Relaxed surfaces of InNbB2Mo (Pmmn)

Miller indices refer to the conventional cell with roughly a = 3.2 Å, b = 3.1 Å, c = 55.4 Å. A slab's termination, or an adsorbate's site, needn't be the most stable one. Unless it was free, the lattice is the bulk crystal's, which may come from another functional.

A (001) slab (16 B, 8 In, 8 Mo and 8 Nb atoms), relaxed in r2SCAN+rVV10 with the first 36 atoms held:
40
Lattice="3.1041 0 0 0 3.2091 0 0 0 67.3749" pbc="T T F"
In 1.552 0 12.718
In 0 1.605 15.07
In 0 1.605 17.967
Nb 1.552 0 20.03
B 0 1.605 20.87
B 1.552 1.605 21.815
Mo 0 0 22.564
Nb 1.552 1.605 24.351
B 0 0 25.126
B 1.552 0 26.134
Mo 0 1.605 26.864
Nb 1.552 0 28.658
B 0 1.605 29.439
B 1.552 1.605 30.445
Mo 0 0 31.16
Nb 1.552 1.605 32.977
B 0 0 33.758
B 1.552 0 34.75
Mo 0 1.605 35.466
Mo 1.552 0 37.236
B 0 1.605 37.953
B 1.552 1.605 38.945
Nb 0 0 39.725
Mo 1.552 1.605 41.543
B 0 0 42.258
B 1.552 0 43.264
Nb 0 1.605 44.045
Mo 1.552 0 45.838
B 0 1.605 46.568
B 1.552 1.605 47.576
Nb 0 0 48.351
Mo 1.552 1.605 50.139
B 0 0 50.888
B 1.552 0 51.833
Nb 0 1.605 52.672
In 1.552 0 54.735
In 0 0 7.58
In 1.552 1.605 10.039
In 1.552 0 57.629
In 0 1.605 60.047

A (113) slab (80 B, 40 In, 40 Mo and 40 Nb atoms), relaxed in r2SCAN+rVV10 with the first 72 atoms held:
200
Lattice="4.4647 0 0 2.0096 55.7651 0 0 0 25.8214" pbc="T T F"
Mo 4.316 22.862 10.886
Mo 4.242 41.972 10.949
B 2.01 42.716 11.038
In 5.321 51.881 11.023
Nb 2.084 24.667 11.104
B 4.316 25.441 11.197
B 5.395 35.013 11.231
Nb 3.163 35.788 11.325
B 3.237 17.739 11.39
Mo 1.005 18.464 11.477
Mo 5.395 37.569 11.54
B 3.163 38.294 11.627
Nb 3.237 20.244 11.693
B 1.005 21.02 11.786
B 2.084 30.591 11.82
Nb 4.316 31.366 11.914
In 1.079 4.152 11.994
B 4.39 13.317 11.979
Mo 2.158 14.061 12.069
Mo 2.084 33.17 12.132
B 4.316 33.88 12.218
In 3.311 6.487 12.277
Nb 4.39 15.836 12.283
B 5.395 43.52 12.259
B 2.158 16.605 12.376
B 3.237 26.292 12.424
Nb 3.163 44.353 12.36
Mo 1.005 27.004 12.51
In 2.01 54.494 12.462
In 3.311 9.364 12.625
In 5.395 46.401 12.608
Mo 3.237 28.761 12.722
In 2.232 1.271 12.77
B 5.469 29.473 12.808
Nb 1.079 11.412 12.872
B 2.084 39.16 12.856
Nb 4.316 39.93 12.949
B 3.311 12.245 12.973
B 4.39 21.885 13.015
In 5.395 49.278 12.955
Mo 2.158 22.595 13.1
Mo 2.084 41.704 13.163
In 3.163 51.613 13.238
Nb 4.39 24.399 13.319
B 4.316 42.448 13.253
B 2.158 25.174 13.412
B 3.237 34.745 13.446
Nb 5.469 35.521 13.54
B 1.079 17.471 13.605
Mo 3.311 18.196 13.692
Mo 3.237 37.301 13.755
B 5.469 38.026 13.842
Nb 1.079 19.977 13.908
B 3.311 20.752 14.001
B 4.39 30.324 14.035
Nb 2.158 31.098 14.129
In 3.386 3.884 14.209
B 2.232 13.049 14.194
Mo 4.465 13.793 14.284
Mo 4.39 32.903 14.347
B 2.158 33.612 14.433
In 1.153 6.22 14.492
Nb 2.232 15.568 14.498
B 3.237 43.252 14.474
B 4.465 16.337 14.591
B 1.079 26.025 14.639
Nb 5.469 44.086 14.575
Mo 3.311 26.736 14.725
In 4.316 54.226 14.677
In 1.153 9.096 14.84
In 3.237 46.133 14.823
Mo 1.079 28.493 14.937
B 1.97 31.175 7.419
In 1.033 4.724 7.476
Nb 4.185 31.915 7.505
B 4.261 14.051 7.631
In 3.233 6.933 7.815
Mo 2.005 14.68 7.841
B 4.188 34.3 7.821
Nb 4.262 16.438 7.881
Mo 1.954 33.633 7.893
B 5.285 43.849 7.889
B 2.043 17.14 7.971
Nb 2.996 44.697 7.955
In 5.314 46.819 8.035
In 6.233 55.312 8.006
In 3.254 9.933 8.108
B 3.11 26.953 8.074
B 5.343 29.981 8.13
In 1.988 1.807 8.221
Mo 5.354 27.568 8.303
Nb 0.917 12.09 8.431
Mo 3.113 29.328 8.375
In 5.199 49.907 8.436
B 3.195 12.914 8.47
B 1.96 39.712 8.474
Nb 4.172 40.397 8.52
In 2.946 52.175 8.547
B 4.266 22.525 8.641
B 2.06 25.622 8.582
B 3.127 35.397 8.736
B 4.164 42.843 8.683
Mo 2.036 23.151 8.84
Mo 1.95 42.169 8.845
Nb 4.28 24.952 8.886
B 0.976 18.147 8.971
Nb 5.345 36.025 9.093
B 5.36 38.498 9.209
Mo 3.197 18.695 9.336
B 3.206 21.232 9.253
Mo 3.121 37.873 9.404
Nb 0.958 20.544 9.46
B 4.252 30.895 9.593
Nb 2.008 31.661 9.711
In 3.286 4.348 9.793
B 2.093 13.625 9.8
Mo 4.312 14.395 9.908
Mo 4.245 33.416 9.962
B 2.018 34.154 10.034
B 3.087 43.765 10.036
In 1.019 6.747 10.057
Nb 2.086 16.122 10.083
Nb 5.317 44.577 10.142
B 4.328 16.887 10.152
B 5.385 26.577 10.246
In 4.131 54.676 10.224
In 1.052 9.681 10.326
In 3.11 46.628 10.282
Mo 3.142 27.27 10.367
Mo 5.376 29.03 10.475
In 4.378 1.456 10.601
Nb 3.264 11.731 10.608
B 3.161 29.745 10.583
B 4.254 39.432 10.624
B 1.01 12.52 10.746
In 3.038 49.549 10.661
B 2.096 22.151 10.807
Nb 2.007 40.19 10.765
In 0.112 1.059 14.996
B 3.298 29.208 15.01
Nb 3.395 11.167 15.075
B 4.386 38.884 15.099
B 1.153 11.995 15.178
B 2.225 21.621 15.236
Nb 2.151 39.635 15.212
In 3.232 49.043 15.21
Mo 4.469 22.331 15.329
Mo 4.396 41.402 15.314
B 2.147 42.167 15.436
Nb 2.231 24.116 15.506
In 5.449 51.39 15.45
B 4.449 24.875 15.638
B 5.529 34.471 15.677
Nb 3.31 35.257 15.744
B 3.377 17.223 15.785
Mo 1.151 17.963 15.864
Mo 5.542 37 15.928
B 3.318 37.714 16.019
Nb 3.38 19.71 16.116
B 1.14 20.484 16.239
Mo 2.291 13.554 16.41
Nb 4.435 30.811 16.359
Mo 2.199 32.676 16.493
B 4.537 12.917 16.577
B 2.181 30.121 16.575
In 1.278 3.59 16.652
Nb 4.519 15.375 16.733
B 5.506 42.9 16.744
In 3.477 5.832 16.77
Nb 3.336 43.734 16.77
Mo 1.127 26.424 16.866
Mo 3.354 28.199 16.948
B 4.424 33.231 16.853
In 5.477 45.893 17.046
In 3.405 8.88 17.103
B 2.271 15.987 17.092
B 3.357 25.774 17.097
In 2.244 53.939 17.055
In 2.47 0.434 17.214
Nb 1.241 11.017 17.221
B 1.129 28.814 17.192
B 3.416 11.873 17.33
Mo 2.273 22.051 17.446
Nb 4.411 39.324 17.401
Mo 2.227 41.137 17.402
In 5.482 48.869 17.473
B 4.439 41.759 17.569
B 4.502 21.397 17.669
Nb 4.523 23.857 17.728
B 2.174 38.675 17.719
B 2.274 24.561 17.802
B 3.34 34.233 17.842
In 3.234 51.042 17.809
Mo 3.442 17.753 17.933
B 1.21 17.089 18.014
Nb 5.59 34.961 17.955
Mo 3.348 36.726 17.989
B 5.585 37.349 18.231
Nb 1.201 19.467 18.329
B 3.418 20.2 18.4

A (113) slab (80 B, 40 In, 40 Mo and 40 Nb atoms), relaxed in r2SCAN+rVV10 with the first 85 atoms held:
200
Lattice="4.4647 0 0 2.0096 55.7651 0 0 0 27.597" pbc="T T F"
B 2.232 13.049 11.539
Nb 2.158 31.098 11.474
In 3.386 3.884 11.555
Mo 4.465 13.793 11.629
Mo 4.39 32.903 11.692
In 1.153 6.22 11.837
Nb 2.232 15.568 11.844
B 2.158 33.612 11.778
B 3.237 43.252 11.82
B 4.465 16.337 11.937
Nb 5.469 44.086 11.921
B 1.079 26.025 11.985
In 4.316 54.226 12.023
Mo 3.311 26.736 12.071
In 1.153 9.096 12.185
In 3.237 46.133 12.168
In 0.074 1.003 12.33
Mo 1.079 28.493 12.283
Nb 3.386 11.144 12.433
B 3.311 29.205 12.369
B 4.39 38.892 12.417
B 1.153 11.977 12.534
Nb 2.158 39.662 12.51
In 3.237 49.01 12.516
B 2.232 21.617 12.575
Mo 4.465 22.327 12.661
Mo 4.39 41.436 12.724
B 2.158 42.18 12.814
In 5.469 51.345 12.798
Nb 2.232 24.131 12.879
B 4.465 24.906 12.973
B 5.544 34.477 13.006
Nb 3.311 35.253 13.1
B 3.386 17.204 13.165
Mo 1.153 17.928 13.253
Mo 5.544 37.033 13.315
B 3.311 37.758 13.403
Nb 3.386 19.709 13.468
B 1.153 20.484 13.562
B 2.232 30.056 13.596
Nb 4.465 30.83 13.689
In 1.228 3.616 13.77
B 4.539 12.782 13.754
Mo 2.307 13.525 13.844
Mo 2.232 32.635 13.907
B 4.465 33.345 13.993
B 5.544 42.984 14.035
In 3.46 5.952 14.052
Nb 4.539 15.3 14.059
Nb 3.311 43.818 14.136
B 2.307 16.069 14.152
B 3.386 25.757 14.199
In 2.158 53.958 14.238
Mo 1.153 26.468 14.285
In 3.46 8.828 14.4
In 5.544 45.866 14.383
In 2.381 0.735 14.545
Mo 3.386 28.226 14.498
Nb 1.228 10.876 14.648
B 1.153 28.937 14.584
B 2.232 38.625 14.632
B 3.46 11.71 14.749
Nb 4.465 39.394 14.725
In 5.544 48.742 14.731
B 4.539 21.349 14.79
Mo 2.307 22.059 14.876
Mo 2.232 41.169 14.939
B 4.465 41.912 15.029
In 3.311 51.078 15.013
Nb 4.539 23.863 15.094
B 2.307 24.638 15.188
B 3.386 34.209 15.221
Nb 5.618 34.985 15.315
B 1.228 16.936 15.38
Mo 3.46 17.661 15.468
Mo 3.386 36.766 15.53
B 5.618 37.49 15.618
Nb 1.228 19.441 15.683
B 3.46 20.217 15.777
B 4.539 29.788 15.811
Nb 2.307 30.563 15.904
In 3.534 3.349 15.985
B 2.381 12.514 15.969
Mo 4.613 13.258 16.059
Mo 4.539 32.367 16.122
B 3.128 43.538 7.448
Nb 5.308 44.373 7.502
In 3.154 46.458 7.541
In 4.314 54.82 7.741
In 0.068 1.341 8.002
B 4.272 39.416 8.035
In 3.051 49.48 7.993
Nb 2.023 40.099 8.077
In 5.302 51.763 8.108
B 2.011 42.537 8.251
Mo 4.259 41.863 8.409
B 5.434 35.059 8.61
Nb 3.181 35.764 8.676
B 3.202 38.214 8.774
Mo 5.432 37.565 8.972
In 1.071 4.206 9.142
B 2.119 30.669 9.189
Nb 4.333 31.384 9.28
B 4.352 33.852 9.338
B 4.405 13.462 9.377
In 3.302 6.38 9.543
Mo 2.149 14.106 9.595
Mo 2.118 33.194 9.558
B 5.4 43.461 9.599
Nb 4.407 15.867 9.653
B 2.189 16.579 9.736
Nb 3.167 44.271 9.704
B 3.266 26.417 9.817
In 5.418 46.321 9.808
In 3.362 9.35 9.943
B 5.495 29.458 9.896
In 2.062 54.367 9.919
Mo 1.043 27.038 10.057
Mo 3.267 28.8 10.135
In 2.273 1.286 10.231
Nb 1.053 11.497 10.216
B 3.33 12.325 10.226
B 2.098 39.141 10.182
In 5.347 49.23 10.249
Nb 4.32 39.893 10.321
B 4.413 21.98 10.417
B 2.206 25.096 10.372
Mo 2.089 41.649 10.507
In 3.161 51.523 10.497
Mo 2.183 22.607 10.613
B 4.33 42.413 10.616
B 1.12 17.588 10.737
Nb 4.428 24.406 10.652
B 3.253 34.746 10.768
Nb 5.47 35.515 10.898
B 3.352 20.687 11.026
Mo 3.341 18.141 11.103
Mo 3.235 37.283 11.09
Nb 1.105 19.997 11.233
B 5.48 38.006 11.186
B 4.408 30.353 11.364
B 2.301 33.066 16.198
In 1.304 5.69 16.301
Nb 2.379 15.054 16.301
B 3.36 42.658 16.33
Nb 5.647 43.495 16.34
B 4.605 15.8 16.398
B 1.227 25.476 16.432
Mo 3.477 26.196 16.536
Mo 1.249 27.955 16.645
In 3.315 45.644 16.6
In 1.272 8.59 16.71
In 4.748 53.773 16.691
B 3.469 28.65 16.765
Nb 3.534 10.641 16.857
In 0.51 0.299 16.979
B 1.295 11.467 16.963
B 2.372 21.086 17.011
Nb 2.273 39.094 16.955
Mo 4.54 40.889 16.981
In 3.319 48.607 17.029
Mo 4.618 21.795 17.107
B 4.495 38.427 17.245
B 2.285 41.527 17.166
Nb 2.384 23.575 17.286
In 5.561 50.783 17.33
B 4.6 24.328 17.423
Nb 3.42 34.695 17.54
B 3.526 16.701 17.572
Mo 1.299 17.435 17.648
Mo 5.658 36.485 17.577
B 5.65 34.009 17.813
B 3.435 37.112 17.78
Nb 3.528 19.179 17.894
B 1.289 19.949 18.016
Nb 4.577 30.275 18.122
Mo 2.434 13.031 18.188
Mo 2.348 32.069 18.168
In 1.312 3.092 18.3
B 4.679 12.396 18.35
B 2.334 29.603 18.431
B 4.582 32.701 18.365
In 3.544 5.358 18.521
Nb 4.664 14.848 18.526
Mo 1.28 25.892 18.641
Mo 3.5 27.655 18.707
B 2.416 15.455 18.889
B 3.511 25.23 18.874
B 1.279 28.271 18.935
In 3.53 8.395 18.955
Nb 1.384 10.516 19.032
B 3.563 11.359 19.115
Mo 2.422 21.517 19.223
B 4.65 20.865 19.445
Nb 4.675 23.319 19.512
B 2.423 24.024 19.582
Mo 3.589 17.225 19.719
B 1.357 16.563 19.803
Nb 1.35 18.94 20.111
B 3.568 19.667 20.179

A (111) slab (80 B, 40 In, 40 Mo and 40 Nb atoms), relaxed in r2SCAN+rVV10 with the first 73 atoms held:
200
Lattice="4.4647 0 0 2.1581 55.4069 0 0 0 25.8086" pbc="T T F"
B 1.079 17.494 10.908
Mo 3.311 18.224 10.937
Nb 1.079 20.016 11.009
B 3.311 20.797 11.041
B 1.079 26.103 11.255
Mo 3.311 26.819 11.284
In 2.158 54.128 11.268
In 2.232 1.279 11.371
Mo 5.544 28.588 11.355
B 3.311 29.304 11.384
B 5.544 34.61 11.598
Nb 3.311 35.391 11.629
Mo 5.544 37.183 11.701
B 3.311 37.912 11.731
B 2.232 13.134 11.849
Mo 4.465 13.882 11.879
B 5.544 43.172 11.943
Nb 2.232 15.668 11.951
B 4.465 16.443 11.982
Nb 3.311 44.011 11.977
In 5.544 46.072 12.06
B 2.232 21.757 12.196
Mo 4.465 22.471 12.225
In 5.544 48.967 12.176
Nb 2.232 24.287 12.298
B 4.465 25.067 12.33
In 3.311 51.318 12.271
B 2.232 30.25 12.538
In 3.386 3.999 12.597
Nb 4.465 31.03 12.57
Mo 2.232 32.846 12.643
In 1.153 6.35 12.692
B 4.465 33.56 12.672
In 1.153 9.245 12.808
Nb 3.386 11.306 12.891
B 1.153 12.145 12.925
B 2.232 38.874 12.886
Nb 4.465 39.649 12.917
Mo 2.232 41.435 12.989
B 4.465 42.183 13.019
B 3.386 17.405 13.137
Mo 1.153 18.134 13.167
Nb 3.386 19.926 13.239
B 1.153 20.707 13.27
B 3.386 26.013 13.484
Mo 1.153 26.729 13.513
In 4.465 54.038 13.497
In 0.074 1.189 13.6
Mo 3.386 28.498 13.584
B 1.153 29.214 13.613
B 3.386 34.521 13.827
Nb 5.618 35.301 13.858
Mo 3.386 37.093 13.931
B 5.618 37.823 13.96
B 4.539 13.044 14.078
Mo 2.307 13.792 14.108
Nb 4.539 15.579 14.18
B 2.307 16.353 14.211
B 3.386 43.082 14.172
Nb 5.618 43.921 14.206
In 3.386 45.983 14.289
B 4.539 21.667 14.425
In 3.386 48.878 14.406
Mo 2.307 22.381 14.454
Nb 4.539 24.197 14.527
In 5.618 51.228 14.5
B 2.307 24.977 14.559
In 1.228 3.909 14.826
B 4.539 30.16 14.768
Nb 2.307 30.94 14.799
In 3.46 6.26 14.921
Mo 4.539 32.756 14.872
B 2.307 33.47 14.901
B 2.105 13.522 7.458
Nb 2.104 15.924 7.516
B 4.349 16.634 7.545
In 5.471 46.08 7.458
Mo 4.31 14.167 7.616
B 5.439 43.121 7.567
Nb 3.151 43.971 7.558
In 5.458 49.151 7.742
In 3.22 51.439 7.712
B 2.102 22.065 7.789
Nb 2.104 24.474 7.867
B 4.345 25.222 7.904
In 3.283 4.195 8.003
Mo 4.333 22.711 7.969
B 2.112 30.454 8.113
Nb 4.335 31.201 8.138
In 1.05 6.406 8.193
In 1.121 9.418 8.283
B 4.335 33.61 8.255
Nb 3.221 11.627 8.409
B 1.035 12.459 8.384
Mo 2.101 32.954 8.382
B 4.318 42.188 8.443
B 3.284 17.719 8.46
B 1.04 20.832 8.518
B 2.111 39.058 8.473
Nb 4.324 39.739 8.462
Mo 2.103 41.53 8.654
Mo 1.039 18.291 8.785
Nb 3.262 20.155 8.765
B 3.262 26.289 8.813
In 3.955 54.374 8.768
In 4.026 1.236 8.855
B 5.495 29.318 8.934
Mo 5.49 26.869 9.141
B 3.274 34.781 9.081
Mo 3.257 28.713 9.214
B 5.513 37.906 9.303
Nb 5.494 35.438 9.383
Mo 3.272 37.302 9.549
B 4.398 13.268 9.652
Mo 2.154 14.043 9.698
Nb 4.393 15.782 9.732
B 2.169 16.55 9.742
B 3.244 43.212 9.714
In 3.268 46.096 9.709
Nb 5.474 44.029 9.752
B 4.398 21.843 9.997
Mo 2.159 22.587 10.044
In 3.239 49.049 9.955
In 5.463 51.501 10.022
Nb 4.389 24.355 10.08
B 2.173 25.143 10.094
In 1.066 3.978 10.341
B 4.406 30.356 10.304
In 3.299 6.405 10.432
Nb 2.156 31.142 10.352
In 3.366 9.37 10.505
Mo 4.392 32.911 10.46
B 2.166 33.653 10.474
Nb 1.105 11.442 10.604
B 4.403 38.956 10.64
B 3.317 12.241 10.683
Nb 2.157 39.718 10.718
Mo 4.395 41.475 10.761
B 2.17 42.248 10.809
In 3.438 9.194 15.136
Nb 1.229 11.245 15.108
B 3.455 12.072 15.149
B 4.534 38.778 15.144
Nb 2.299 39.535 15.198
Mo 4.544 41.304 15.157
B 2.295 42.076 15.217
B 1.221 17.33 15.329
Mo 3.459 18.073 15.35
Nb 1.226 19.828 15.457
B 3.444 20.616 15.515
In 2.282 53.905 15.626
In 2.346 1.135 15.734
B 1.231 25.918 15.676
Mo 3.484 26.659 15.704
Mo 1.251 28.391 15.773
B 3.465 29.13 15.804
B 5.676 34.427 16.075
Nb 3.458 35.216 16.078
Mo 5.69 36.968 16.121
Mo 4.596 13.733 16.244
B 3.466 37.687 16.155
Nb 2.361 15.568 16.425
Nb 3.483 43.743 16.421
B 2.375 13.111 16.456
B 5.654 42.911 16.462
In 5.624 45.919 16.531
Mo 4.583 22.258 16.606
B 4.578 16.201 16.735
In 5.712 48.902 16.72
Nb 2.355 24.124 16.758
B 2.343 21.654 16.879
In 3.476 51.076 16.929
Nb 4.587 30.833 17.028
Mo 2.35 32.701 17.027
B 4.57 24.742 17.096
In 3.538 3.882 17.244
In 1.297 6.15 17.18
Nb 3.542 11.297 17.293
B 1.26 12.139 17.304
B 2.337 30.187 17.315
B 4.575 33.286 17.343
Mo 2.374 41.206 17.259
In 1.229 9.195 17.405
Mo 1.284 18.028 17.428
Nb 4.56 39.401 17.404
B 4.587 41.84 17.376
B 3.518 17.376 17.565
Nb 3.511 19.772 17.682
B 1.263 20.507 17.696
Mo 1.285 26.594 17.758
Mo 3.518 28.29 17.826
B 2.323 38.773 17.765
B 3.526 25.928 17.903
In 4.497 53.985 17.864
In 0.102 0.877 17.956
B 1.293 28.941 18.025
Mo 3.498 36.856 18.198
B 3.488 34.359 18.251
Nb 5.739 35.095 18.306
B 5.734 37.497 18.389

A (111) slab (80 B, 40 In, 40 Mo and 40 Nb atoms), relaxed in r2SCAN+rVV10 with the first 74 atoms held:
200
Lattice="4.4647 0 0 2.1581 55.4069 0 0 0 25.7176" pbc="T T F"
B 5.544 34.61 10.908
Nb 3.311 35.391 10.939
Mo 5.544 37.183 11.012
B 3.311 37.912 11.041
B 2.232 13.134 11.159
Mo 4.465 13.882 11.189
Nb 2.232 15.668 11.261
B 4.465 16.443 11.292
B 5.544 43.172 11.253
Nb 3.311 44.011 11.287
In 5.544 46.072 11.37
B 2.232 21.757 11.506
Mo 4.465 22.471 11.535
In 5.544 48.967 11.486
Nb 2.232 24.287 11.608
B 4.465 25.067 11.64
In 3.311 51.318 11.581
B 2.232 30.25 11.849
In 3.386 3.999 11.907
Nb 4.465 31.03 11.88
In 1.153 6.35 12.002
Mo 2.232 32.846 11.953
B 4.465 33.56 11.982
In 1.153 9.245 12.119
Nb 3.386 11.306 12.202
B 1.153 12.145 12.235
B 2.232 38.874 12.196
Nb 4.465 39.649 12.227
Mo 2.232 41.435 12.299
B 4.465 42.183 12.33
B 3.386 17.405 12.447
Mo 1.153 18.134 12.477
Nb 3.386 19.926 12.549
B 1.153 20.707 12.58
B 3.386 26.013 12.794
Mo 1.153 26.729 12.823
In 4.465 54.038 12.807
In 0.074 1.189 12.91
Mo 3.386 28.498 12.894
B 1.153 29.214 12.923
B 3.386 34.521 13.137
Nb 5.618 35.301 13.169
Mo 3.386 37.093 13.241
B 5.618 37.823 13.27
B 4.539 13.044 13.388
Mo 2.307 13.792 13.418
Nb 4.539 15.579 13.49
B 2.307 16.353 13.521
B 3.386 43.082 13.482
Nb 5.618 43.921 13.516
In 3.386 45.983 13.599
B 4.539 21.667 13.736
In 3.386 48.878 13.716
Mo 2.307 22.381 13.764
Nb 4.539 24.197 13.838
In 5.618 51.228 13.81
B 2.307 24.977 13.869
In 1.228 3.909 14.136
B 4.539 30.16 14.078
Nb 2.307 30.94 14.109
In 3.46 6.26 14.231
Mo 4.539 32.756 14.183
B 2.307 33.47 14.211
In 3.46 9.155 14.348
Nb 1.228 11.216 14.431
B 4.539 38.784 14.425
B 3.46 12.055 14.465
Nb 2.307 39.559 14.457
Mo 4.539 41.345 14.529
B 2.307 42.093 14.559
B 1.228 17.315 14.677
Mo 3.46 18.044 14.706
Nb 1.228 19.836 14.778
B 3.46 20.617 14.81
In 3.348 4.233 7.384
B 2.117 30.475 7.418
Nb 4.333 31.22 7.443
In 1.08 9.559 7.537
In 1.084 6.496 7.563
B 4.335 33.622 7.566
Mo 2.102 32.964 7.69
Nb 3.23 11.646 7.818
B 2.116 39.063 7.764
Nb 4.334 39.78 7.795
B 1.049 12.489 7.873
B 4.332 42.185 7.941
B 3.252 17.733 8.031
Mo 2.073 41.527 8.043
Nb 3.26 20.131 8.109
Mo 1.023 18.371 8.221
B 1.043 20.864 8.154
B 5.492 29.34 8.222
In 4.215 54.482 8.292
In 4.28 1.342 8.353
B 3.252 26.315 8.404
B 3.274 34.791 8.386
Mo 3.259 28.714 8.516
Mo 5.491 26.944 8.582
B 5.511 37.905 8.585
Nb 5.495 35.443 8.693
B 4.397 13.392 8.794
B 2.194 16.492 8.758
Mo 3.268 37.303 8.861
Nb 4.411 15.842 9.022
B 3.26 43.168 8.956
Mo 2.177 13.995 9.054
B 4.43 21.945 9.061
B 2.207 25.053 9.092
Nb 5.441 43.993 9.059
In 3.298 46.201 9.138
In 3.189 49.224 9.144
In 5.388 51.433 9.101
Mo 2.188 22.522 9.379
Nb 4.416 24.397 9.368
B 4.4 30.372 9.605
In 1.136 4.017 9.692
Nb 2.156 31.144 9.663
In 3.329 6.441 9.796
In 3.34 9.375 9.797
Mo 4.392 32.912 9.772
B 2.165 33.656 9.783
Nb 1.08 11.425 9.987
B 3.318 12.255 10.011
B 4.402 38.954 9.956
Nb 2.158 39.727 10.012
Mo 4.382 41.468 10.123
B 2.166 42.249 10.146
B 1.085 17.51 10.258
Mo 3.312 18.25 10.296
Nb 1.08 20.008 10.33
B 3.326 20.799 10.337
B 1.078 26.102 10.593
Mo 5.523 28.585 10.634
In 2.106 54.039 10.556
In 2.207 1.201 10.737
Mo 3.292 26.819 10.658
B 3.308 29.306 10.684
B 1.231 25.921 15.033
In 2.332 54.026 14.981
Mo 3.481 26.642 15.083
Mo 1.247 28.408 15.059
B 3.461 29.126 15.125
In 2.432 1.188 15.162
B 5.678 34.429 15.38
Nb 3.459 35.219 15.387
Mo 5.692 36.977 15.421
B 3.454 37.718 15.46
B 2.373 12.978 15.572
Mo 4.622 13.759 15.594
Nb 2.381 15.5 15.706
B 5.685 42.972 15.707
Nb 3.459 43.802 15.731
B 4.601 16.273 15.761
B 2.374 21.572 15.934
Mo 4.612 22.315 15.946
In 5.663 45.852 15.921
In 5.674 48.786 15.922
In 3.403 51.21 16.026
Nb 2.383 24.084 16.055
B 4.604 24.856 16.112
Nb 4.587 30.83 16.349
Mo 2.351 32.705 16.339
In 3.616 3.795 16.617
In 1.35 6.003 16.574
In 1.241 9.026 16.579
B 2.332 30.174 16.625
Nb 3.562 11.235 16.658
B 4.574 33.282 16.657
Nb 4.593 39.385 16.696
Mo 2.362 41.232 16.663
B 1.279 12.059 16.762
Mo 1.271 17.924 16.857
B 4.607 41.835 16.924
Nb 3.508 19.784 17.025
B 2.345 38.736 16.96
B 3.492 17.322 17.133
Mo 3.512 28.283 17.135
Mo 1.28 26.514 17.202
B 1.265 20.436 17.331
B 1.287 28.912 17.314
In 0.324 0.745 17.426
In 4.724 53.885 17.364
B 3.512 25.887 17.496
Mo 3.516 36.856 17.497
B 3.496 34.363 17.563
Nb 5.743 35.096 17.609
Mo 2.466 13.7 17.674
B 5.751 37.494 17.687
B 4.672 13.042 17.777
B 3.49 42.739 17.845
Nb 4.67 15.447 17.922
Nb 5.773 43.581 17.9
B 2.423 16.165 17.954
Mo 2.437 22.264 18.028
B 4.669 21.605 18.152
In 3.459 45.668 18.181
In 3.455 48.731 18.155
Nb 4.671 24.007 18.275
B 2.422 24.752 18.299
In 5.656 50.994 18.334
